Relaxed point defects in BeCaO2 (P3121)

Each is one defect in a periodic cell, named by the atoms that it adds and removes. Nearby atoms may have rearranged, and its site needn't be the most stable one. Unless it was free, the lattice is the bulk crystal's, which may come from another functional.

Al in place of one Be atom (AlBe23Ca24O48, charge +1), loosely relaxed in r2SCAN+rVV10:
96
Lattice="-5.0308 -8.7136 0 -10.0616 0 0 0 0 -11.3896" pbc="T T T"
Be -11.147 -1.903 -11.38
O -9.351 -5.047 -10.661
O -4.281 -4.944 -10.671
O -6.777 -0.609 -10.712
O -1.744 -0.643 -10.653
Ca -5.966 -7.156 -10.464
Ca -10.855 -7.113 -10.485
Ca -8.442 -2.943 -10.471
Ca -3.377 -2.82 -10.452
O -8.586 -7.51 -10.234
O -13.733 -7.417 -10.235
O -11.132 -3.166 -10.215
O -6.136 -3.125 -10.222
Be -10.392 -4.381 -9.474
Be -5.361 -4.335 -9.51
Al -7.88 -0.001 -9.496
Be -2.797 -0.002 -9.492
O -11.167 -5.59 -8.76
O -6.102 -5.55 -8.768
O -8.699 -1.297 -8.747
O -3.557 -1.203 -8.747
Ca -8.408 -5.894 -8.53
Ca -3.41 -5.772 -8.512
Ca -5.824 -1.6 -8.498
Ca -0.933 -1.562 -8.52
O -11.814 -8.106 -8.274
O -6.773 -8.074 -8.33
O -9.31 -3.773 -8.312
O -4.318 -3.671 -8.321
Be -11.17 -6.79 -7.565
Be -6.117 -6.815 -7.602
Be -8.672 -2.521 -7.555
Be -3.602 -2.448 -7.567
O -9.738 -6.864 -6.86
O -4.688 -6.884 -6.883
O -7.225 -2.504 -6.864
O -2.196 -2.549 -6.844
Ca -8.292 -8.705 -6.63
Ca -10.813 -4.372 -6.615
Ca -5.821 -4.365 -6.633
Ca -8.347 -0.047 -6.545
O -12.252 -6.208 -6.42
O -7.215 -6.218 -6.431
O -9.743 -1.9 -6.413
O -4.698 -1.83 -6.415
Be -13.679 -6.275 -5.701
Be -8.639 -6.269 -5.687
Be -11.166 -1.937 -5.673
Be -6.125 -1.91 -5.682
O -9.297 -5.002 -4.954
O -4.285 -5.009 -4.981
O -6.791 -0.648 -4.955
O -1.747 -0.65 -4.968
Ca -10.922 -7.207 -4.742
Ca -5.91 -7.194 -4.742
Ca -8.409 -2.857 -4.717
Ca -3.396 -2.841 -4.741
O -13.658 -7.516 -4.524
O -8.611 -7.511 -4.528
O -11.149 -3.167 -4.51
O -6.098 -3.147 -4.531
Be -10.371 -4.358 -3.785
Be -5.34 -4.359 -3.81
Be -7.844 -0.002 -3.798
Be -2.814 -0.002 -3.798
O -11.129 -5.569 -3.063
O -6.119 -5.549 -3.084
O -8.628 -1.198 -3.068
O -3.58 -1.204 -3.065
Ca -13.438 -5.856 -2.876
Ca -8.426 -5.875 -2.852
Ca -10.939 -1.522 -2.852
Ca -5.889 -1.509 -2.851
O -11.822 -8.069 -2.638
O -6.778 -8.066 -2.626
O -9.314 -3.708 -2.613
O -4.265 -3.715 -2.641
Be -11.156 -6.808 -1.91
Be -6.136 -6.779 -1.92
Be -8.648 -2.442 -1.891
Be -3.606 -2.449 -1.906
O -9.728 -6.886 -1.179
O -4.712 -6.817 -1.182
O -7.22 -2.508 -1.173
O -2.183 -2.499 -1.162
Ca -13.378 -8.672 -1.044
Ca -10.854 -4.352 -0.962
Ca -5.781 -4.345 -0.981
Ca -3.261 -0.013 -0.962
O -12.256 -6.213 -0.729
O -7.227 -6.165 -0.749
O -4.707 -1.854 -0.735
O -9.719 -1.832 -0.711
Be -8.632 -6.269 -0.026
Be -3.643 -6.197 -0.038
Be -6.137 -1.927 -0.028

Al in place of one Be atom (AlBe23Ca24O48, charge -1), loosely relaxed in r2SCAN+rVV10:
96
Lattice="-5.0308 -8.7136 0 -10.0616 0 0 0 0 -11.3896" pbc="T T T"
Be -1.103 -1.899 -11.386
O -9.33 -5.034 -10.67
O -4.275 -4.867 -10.718
O -1.865 -0.678 -10.674
O -6.871 -0.636 -10.71
Ca -11.007 -7.163 -10.491
Ca -8.447 -2.901 -10.475
Ca -5.777 -7.286 -10.42
O -13.351 -7.15 -10.36
Ca -3.371 -2.771 -10.423
O -8.692 -7.536 -10.249
O -11.085 -3.131 -10.203
O -6.148 -3.139 -10.231
Be -10.37 -4.389 -9.47
Be -5.34 -4.332 -9.529
Al -8.235 -0.002 -9.501
Be -2.875 -0.003 -9.499
O -11.171 -5.58 -8.761
O -6.055 -5.585 -8.789
O -3.664 -1.181 -8.746
Ca -8.401 -5.948 -8.569
O -8.319 -1.56 -8.628
Ca -10.808 -1.434 -8.573
Ca -3.409 -5.814 -8.521
Ca -5.972 -1.556 -8.501
O -11.904 -8.085 -8.278
O -6.887 -8.044 -8.324
O -9.298 -3.849 -8.28
O -4.299 -3.687 -8.324
Be -11.199 -6.813 -7.599
Be -6.132 -6.823 -7.609
Be -3.633 -2.419 -7.603
Be -8.575 -2.635 -7.529
O -9.762 -6.894 -6.871
O -2.198 -2.481 -6.878
O -4.735 -6.834 -6.811
Ca -10.845 -4.354 -6.658
O -7.195 -2.682 -6.723
Ca -3.286 -0.014 -6.651
Ca -5.761 -4.408 -6.63
Ca -8.378 -0.034 -6.598
O -12.265 -6.188 -6.408
O -7.231 -6.208 -6.434
O -9.727 -1.911 -6.408
O -4.715 -1.849 -6.399
Be -8.657 -6.264 -5.725
Be -3.625 -6.271 -5.681
Be -6.128 -1.963 -5.653
Be -11.172 -1.928 -5.709
O -9.298 -4.994 -5.003
O -6.807 -0.664 -4.965
O -1.754 -0.646 -4.972
O -4.266 -4.996 -4.94
Ca -10.939 -7.227 -4.783
Ca -5.926 -7.19 -4.742
Ca -8.395 -2.865 -4.721
Ca -3.409 -2.837 -4.747
O -13.67 -7.519 -4.526
O -8.622 -7.513 -4.535
O -11.169 -3.169 -4.53
O -6.064 -3.135 -4.457
Be -10.361 -4.372 -3.846
Be -5.333 -4.351 -3.761
Be -7.86 -0.004 -3.803
Be -2.823 -0.004 -3.804
O -11.091 -5.588 -3.15
O -6.137 -5.555 -3.075
O -8.642 -1.2 -3.08
O -3.592 -1.209 -3.074
Ca -13.425 -5.856 -2.887
Ca -8.436 -5.888 -2.858
Ca -0.897 -1.534 -2.866
Ca -5.906 -1.494 -2.822
O -9.288 -3.728 -2.668
O -11.838 -8.058 -2.641
O -6.783 -8.078 -2.634
O -4.269 -3.728 -2.604
Be -11.159 -6.76 -1.951
Be -6.141 -6.796 -1.895
Be -8.659 -2.451 -1.923
Be -3.628 -2.461 -1.88
O -9.747 -6.873 -1.202
O -4.696 -6.814 -1.194
O -7.238 -2.528 -1.194
O -2.204 -2.513 -1.172
Ca -13.408 -8.69 -1.001
Ca -8.32 -8.707 -0.957
Ca -10.793 -4.313 -0.975
O -12.226 -6.04 -0.882
Ca -5.82 -4.364 -0.95
O -9.77 -1.891 -0.799
O -7.227 -6.239 -0.727
O -4.732 -1.829 -0.733
Be -3.545 -6.081 -0.076
Be -8.661 -6.301 -0.001
Be -6.169 -1.909 -0.004

Al in place of one Be atom (AlBe23Ca24O48, charge -3), loosely relaxed in r2SCAN+rVV10:
96
Lattice="-5.0308 -8.7136 0 -10.0616 0 0 0 0 -11.3896" pbc="T T T"
Be -8.664 -6.285 -11.378
Be -6.125 -1.924 -11.382
Be -11.052 -1.839 -11.306
O -9.288 -4.999 -10.663
O -4.245 -4.879 -10.722
O -6.756 -0.659 -10.722
O -1.931 -0.688 -10.674
Ca -5.761 -7.342 -10.438
O -13.306 -7.194 -10.443
Ca -11.029 -7.21 -10.446
Ca -8.448 -2.776 -10.439
Ca -3.315 -2.779 -10.423
O -8.698 -7.517 -10.249
O -6.118 -3.162 -10.226
O -11.044 -3.106 -10.199
Al -13.528 -8.71 -9.498
Be -7.937 -8.708 -9.495
Be -10.323 -4.367 -9.47
Be -5.294 -4.339 -9.519
O -6.016 -5.597 -8.79
O -11.148 -5.538 -8.755
O -3.673 -1.184 -8.74
Ca -8.344 -5.924 -8.562
Ca -10.792 -1.36 -8.551
Ca -13.476 -5.933 -8.547
O -8.275 -1.506 -8.545
Ca -5.998 -1.488 -8.54
O -11.788 -8.043 -8.261
O -6.96 -8.018 -8.313
O -9.272 -3.823 -8.267
O -4.252 -3.709 -8.323
Be -6.016 -6.868 -7.685
Be -11.154 -6.778 -7.602
Be -3.635 -2.42 -7.61
Be -8.553 -2.612 -7.502
O -9.735 -6.848 -6.855
O -2.2 -2.458 -6.858
Ca -13.416 -8.666 -6.671
Ca -8.339 -8.708 -6.654
O -4.756 -6.724 -6.698
Ca -10.852 -4.325 -6.682
O -7.176 -2.736 -6.705
Ca -5.716 -4.437 -6.633
O -12.255 -6.16 -6.393
O -7.236 -6.172 -6.405
O -9.719 -1.899 -6.38
O -4.716 -1.851 -6.406
Be -8.655 -6.23 -5.732
Be -6.128 -1.968 -5.663
Be -11.165 -1.914 -5.7
Be -3.613 -6.228 -5.65
O -9.31 -4.973 -5.014
O -6.796 -0.66 -4.967
O -1.758 -0.63 -4.965
O -4.21 -4.944 -4.892
Ca -10.946 -7.221 -4.792
Ca -5.936 -7.17 -4.749
Ca -8.38 -2.857 -4.732
Ca -3.41 -2.808 -4.74
O -13.66 -7.495 -4.504
O -8.635 -7.507 -4.523
O -11.172 -3.155 -4.517
O -6.047 -3.118 -4.438
Be -10.349 -4.37 -3.858
Be -12.89 -8.708 -3.799
Be -7.859 -8.707 -3.8
Be -5.318 -4.333 -3.742
O -11.075 -5.585 -3.161
O -6.137 -5.548 -3.081
O -8.628 -1.207 -3.093
O -3.605 -1.192 -3.076
Ca -8.438 -5.895 -2.857
Ca -13.409 -5.844 -2.868
Ca -0.902 -1.533 -2.852
Ca -5.913 -1.483 -2.806
O -9.238 -3.76 -2.705
O -6.79 -8.072 -2.632
O -11.827 -8.046 -2.63
O -4.281 -3.728 -2.583
Be -6.134 -6.79 -1.896
Be -11.159 -6.736 -1.937
Be -8.644 -2.475 -1.947
Be -3.626 -2.474 -1.863
O -9.748 -6.855 -1.193
O -4.688 -6.807 -1.219
O -7.225 -2.536 -1.202
O -2.206 -2.527 -1.193
Ca -10.747 -4.267 -0.964
Ca -8.339 -8.708 -0.945
O -12.211 -5.965 -0.9
Ca -5.824 -4.374 -0.916
O -9.791 -1.977 -0.904
Ca -8.387 -0.037 -0.922
O -7.23 -6.238 -0.739
O -4.706 -1.855 -0.741
Be -3.523 -6.089 -0.097

Al in place of one Be atom (AlBe23Ca24O48, charge -2, atomic moments summing to 0.4 μB), relaxed in r2SCAN+rVV10:
96
Lattice="-5.0308 -8.7136 0 -10.0616 0 0 0 0 -11.3896" pbc="T T T"
Be -8.667 -6.296 -11.385
Be -11.155 -1.896 -11.381
Be -6.159 -1.916 -11.38
O -9.314 -5.017 -10.669
O -4.276 -4.884 -10.72
O -6.823 -0.65 -10.701
O -1.893 -0.686 -10.677
Ca -11.017 -7.186 -10.479
Ca -8.466 -2.828 -10.457
Ca -5.756 -7.322 -10.418
O -13.32 -7.173 -10.417
Ca -3.358 -2.788 -10.415
O -8.701 -7.531 -10.248
O -6.144 -3.155 -10.227
O -11.077 -3.124 -10.208
Be -10.361 -4.38 -9.475
Be -5.33 -4.341 -9.522
Al -8.327 -0.003 -9.5
Be -2.891 -0.004 -9.498
O -11.174 -5.563 -8.765
O -6.048 -5.594 -8.787
O -3.673 -1.187 -8.747
Ca -8.388 -5.929 -8.578
O -8.289 -1.545 -8.578
Ca -10.785 -1.397 -8.576
Ca -3.432 -5.897 -8.537
Ca -5.985 -1.533 -8.513
O -11.851 -8.07 -8.291
O -6.922 -8.036 -8.317
O -9.303 -3.837 -8.275
O -4.279 -3.706 -8.325
Be -11.188 -6.804 -7.613
Be -6.124 -6.826 -7.614
Be -3.638 -2.425 -7.609
Be -8.569 -2.634 -7.511
O -9.759 -6.88 -6.873
O -2.204 -2.47 -6.872
O -4.771 -6.77 -6.739
Ca -10.868 -4.345 -6.677
O -7.19 -2.727 -6.709
Ca -3.305 -0.015 -6.657
Ca -13.431 -8.704 -6.644
Ca -5.735 -4.423 -6.629
O -12.275 -6.189 -6.411
O -7.246 -6.201 -6.431
O -9.729 -1.906 -6.397
O -4.723 -1.856 -6.404
Be -8.671 -6.255 -5.737
Be -3.631 -6.253 -5.663
Be -6.136 -1.97 -5.657
Be -1.113 -1.924 -5.71
O -9.312 -4.989 -5.02
O -6.813 -0.666 -4.97
O -1.766 -0.644 -4.97
O -4.238 -4.968 -4.911
Ca -10.953 -7.234 -4.794
Ca -5.938 -7.185 -4.739
Ca -8.395 -2.862 -4.728
Ca -3.417 -2.821 -4.744
O -13.675 -7.511 -4.516
O -8.636 -7.515 -4.536
O -11.178 -3.168 -4.528
O -6.058 -3.127 -4.443
Be -10.36 -4.378 -3.86
Be -7.872 -0.004 -3.803
Be -2.836 -0.003 -3.803
Be -5.33 -4.343 -3.747
O -11.087 -5.594 -3.164
O -6.145 -5.553 -3.077
O -8.645 -1.209 -3.09
O -3.607 -1.204 -3.07
Ca -13.426 -5.858 -2.877
Ca -8.445 -5.899 -2.862
Ca -0.907 -1.535 -2.867
Ca -5.921 -1.488 -2.812
O -9.266 -3.753 -2.694
O -11.843 -8.056 -2.635
O -6.797 -8.078 -2.636
O -4.282 -3.73 -2.586
Be -11.167 -6.751 -1.949
Be -6.144 -6.798 -1.894
Be -8.662 -2.468 -1.941
Be -3.64 -2.466 -1.866
O -9.754 -6.866 -1.2
O -4.699 -6.816 -1.207
O -7.245 -2.528 -1.193
O -2.216 -2.521 -1.175
Ca -10.764 -4.299 -0.976
Ca -8.401 -0.017 -0.961
Ca -8.335 -8.708 -0.949
O -12.223 -5.993 -0.899
Ca -5.84 -4.373 -0.929
O -9.804 -1.951 -0.867
O -7.235 -6.249 -0.733
O -4.729 -1.84 -0.731
Be -3.54 -6.086 -0.096

Al in place of one Be atom (AlBe23Ca24O48, atomic moments summing to 0.4 μB), loosely relaxed in r2SCAN+rVV10:
96
Lattice="-5.0308 -8.7136 0 -10.0616 0 0 0 0 -11.3896" pbc="T T T"
Be -1.102 -1.903 -11.386
O -9.35 -5.048 -10.67
O -4.275 -4.882 -10.706
O -1.819 -0.666 -10.665
O -6.86 -0.624 -10.718
Ca -10.969 -7.136 -10.495
Ca -8.443 -2.944 -10.481
Ca -5.842 -7.24 -10.441
Ca -3.379 -2.778 -10.434
O -13.471 -7.219 -10.315
O -8.667 -7.534 -10.245
O -11.102 -3.143 -10.204
O -6.152 -3.132 -10.229
Be -10.381 -4.39 -9.47
Be -5.352 -4.33 -9.527
Al -8.071 -0.003 -9.501
Be -2.856 -0.004 -9.499
O -11.178 -5.586 -8.764
O -6.07 -5.577 -8.791
O -8.444 -1.49 -8.67
O -3.639 -1.184 -8.749
Ca -8.408 -5.94 -8.56
Ca -10.873 -1.483 -8.553
Ca -3.406 -5.771 -8.511
Ca -5.938 -1.58 -8.497
O -11.892 -8.095 -8.277
O -6.842 -8.059 -8.332
O -9.301 -3.834 -8.291
O -4.319 -3.671 -8.324
Be -11.194 -6.807 -7.588
Be -6.13 -6.82 -7.609
Be -3.625 -2.422 -7.595
Be -8.615 -2.605 -7.533
O -9.757 -6.886 -6.871
O -4.713 -6.873 -6.856
O -2.194 -2.502 -6.88
O -7.207 -2.619 -6.773
Ca -10.833 -4.366 -6.643
Ca -5.791 -4.395 -6.632
Ca -8.357 -0.051 -6.566
Ca -3.279 -0.007 -6.647
O -12.265 -6.199 -6.416
O -7.225 -6.217 -6.438
O -9.731 -1.91 -6.413
O -4.712 -1.841 -6.406
Be -8.65 -6.267 -5.712
Be -3.626 -6.281 -5.695
Be -11.171 -1.932 -5.7
Be -6.126 -1.946 -5.661
O -9.296 -4.997 -4.986
O -4.279 -5.01 -4.963
O -6.801 -0.661 -4.959
O -1.749 -0.647 -4.974
Ca -10.929 -7.219 -4.77
Ca -5.923 -7.188 -4.742
Ca -8.397 -2.867 -4.716
Ca -3.404 -2.842 -4.748
O -13.668 -7.523 -4.53
O -8.615 -7.512 -4.534
O -11.162 -3.169 -4.531
O -6.076 -3.143 -4.485
Be -10.365 -4.365 -3.826
Be -5.335 -4.357 -3.781
Be -7.853 -0.004 -3.803
Be -2.819 -0.004 -3.803
O -11.106 -5.578 -3.121
O -6.13 -5.553 -3.075
O -8.639 -1.197 -3.077
O -3.586 -1.208 -3.072
Ca -13.427 -5.854 -2.887
Ca -8.432 -5.88 -2.856
Ca -0.893 -1.533 -2.863
Ca -5.898 -1.502 -2.834
O -11.831 -8.061 -2.645
O -6.779 -8.075 -2.632
O -9.306 -3.714 -2.644
O -4.266 -3.724 -2.621
Be -11.156 -6.776 -1.943
Be -6.139 -6.791 -1.903
Be -3.621 -2.455 -1.893
Be -8.658 -2.443 -1.911
O -9.742 -6.879 -1.197
O -4.7 -6.814 -1.188
O -7.236 -2.52 -1.187
O -2.197 -2.508 -1.168
Ca -13.392 -8.674 -1.039
Ca -5.806 -4.355 -0.965
Ca -10.821 -4.327 -0.976
Ca -3.281 -0.001 -0.96
O -12.238 -6.102 -0.831
O -9.748 -1.855 -0.753
O -7.224 -6.22 -0.724
O -4.728 -1.837 -0.734
Be -3.584 -6.112 -0.07
Be -8.655 -6.298 -0.009
Be -6.165 -1.915 -0.016
